Relaxed structures from a DFT study of the reaction O-H* + SiMe3(NMe2) → O-SiMe3* + HNMe2 (first ligand exchange) on amorphous SiO2 with 4.1 OH per nm²

They can include metastable forms and reference structures, such as a clean host or a free molecule. Learned potentials proposed many of the starting structures, and made any amorphous part.

A slab (C3H20O60Si30), relaxed in r2SCAN+rVV10 with the first 34 atoms held:
113
Lattice="12.0481 0 0 -0.1842 12.0409 0 0 0 27.5" pbc="T T F"
H 6.495 8.504 6
H 1.397 2.37 6.221
H 5.891 4.253 6.189
H 11.44 11.547 6.235
O 0.269 11.591 6.618
O 0.771 2.226 6.933
O 8.161 3.645 7.092
H 10.633 4.226 7.212
Si 6.606 3.958 7.436
Si 6.571 8.685 7.449
Si 0.771 0.764 7.654
O 7.192 10.182 7.743
H 2.94 4.14 7.884
Si 9.444 3.98 8.027
O 5.941 2.668 8.148
O 7.549 7.546 8.092
O 5.076 8.57 8.086
O 2.237 0.405 8.21
O 6.488 5.182 8.481
O 9.145 0.083 8.704
O 11.695 0.874 8.784
O 9.067 5.368 8.81
O 3.884 10.753 8.875
O 9.703 2.679 8.951
Si 7.654 6.183 8.968
Si 7.948 10.878 9
Si 3.326 0.06 9.347
Si 10.2 1.178 9.301
Si 4.285 9.267 9.312
O 8.806 9.659 9.647
O 2.968 8.441 9.835
O 6.863 11.426 10.101
O 5.329 9.28 10.562
O 2.308 11.819 10.685
Si 3.016 4.297 9.329
O 3.014 5.893 9.458
O 4.471 1.164 9.66
Si 5.363 2.515 9.667
O 4.388 3.75 9.987
O 1.812 3.588 10.153
O 7.313 6.423 10.531
Si 2.849 7.019 10.573
O 6.525 2.618 10.811
O 10.339 1.092 10.903
Si 9.199 9.468 11.215
O 1.407 6.782 11.277
O 11.731 3.273 11.535
O 10.682 9.994 11.506
O 4.136 7.028 11.575
Si 1.3 3.312 11.668
O 8.997 7.957 11.712
Si 7.106 11.485 11.702
O 9.039 3.181 11.758
Si 10.453 2.369 11.904
Si 4.961 8.399 11.911
Si 7.611 2.439 12.002
Si 7.653 7.077 11.964
Si 2.005 0.279 12.142
O 7.945 0.86 12.069
O 8.183 10.363 12.104
O 1.946 1.913 12.219
O 0.325 11.788 12.372
O 6.408 7.995 12.495
O 1.691 4.572 12.641
Si 1.17 6.122 12.749
O 5.857 11.296 12.712
Si 11.424 10.574 12.818
O 3.971 9.254 12.854
O 7.935 6.023 13.145
O 11.71 6.153 13.342
O 2.757 11.615 13.268
O 10.712 1.842 13.399
O 0.23 9.324 13.374
O 7.149 2.781 13.523
O 1.965 7.178 13.71
O 10.353 11.23 13.876
Si 3.358 10.268 13.959
Si 1.162 8.444 14.377
Si 5.951 11.245 14.358
Si 10.332 0.701 14.474
H 8.002 10.339 14.459
Si 8.266 6.383 14.713
O 9.7 7.157 14.734
Si 7.395 1.841 14.839
O 6.251 0.709 14.913
O 8.791 1.005 14.874
Si 11.2 6.57 14.859
O 2.281 9.488 14.89
O 7.129 10.243 14.859
O 4.565 10.683 14.938
H 7.006 8.208 15.17
O 7.115 7.275 15.397
O 0.145 7.747 15.425
O 8.526 5.035 15.561
H 7.873 4.332 15.736
O 11.311 0.787 15.757
O 11.257 5.293 15.847
H 10.371 4.922 15.99
H 11.509 1.652 16.12
O 7.246 2.797 16.126
H 4.661 1.42 17.146
H 4.444 3.159 17.383
H 7.42 0.109 17.692
Si 6.798 2.508 17.728
C 4.958 2.272 17.761
H 8.784 1.105 18.199
C 7.702 0.983 18.285
H 6.817 4.916 18.282
H 8.4 4.197 18.573
C 7.325 4.024 18.657
H 4.606 2.09 18.779
H 7.476 0.756 19.33
H 7.086 3.928 19.719
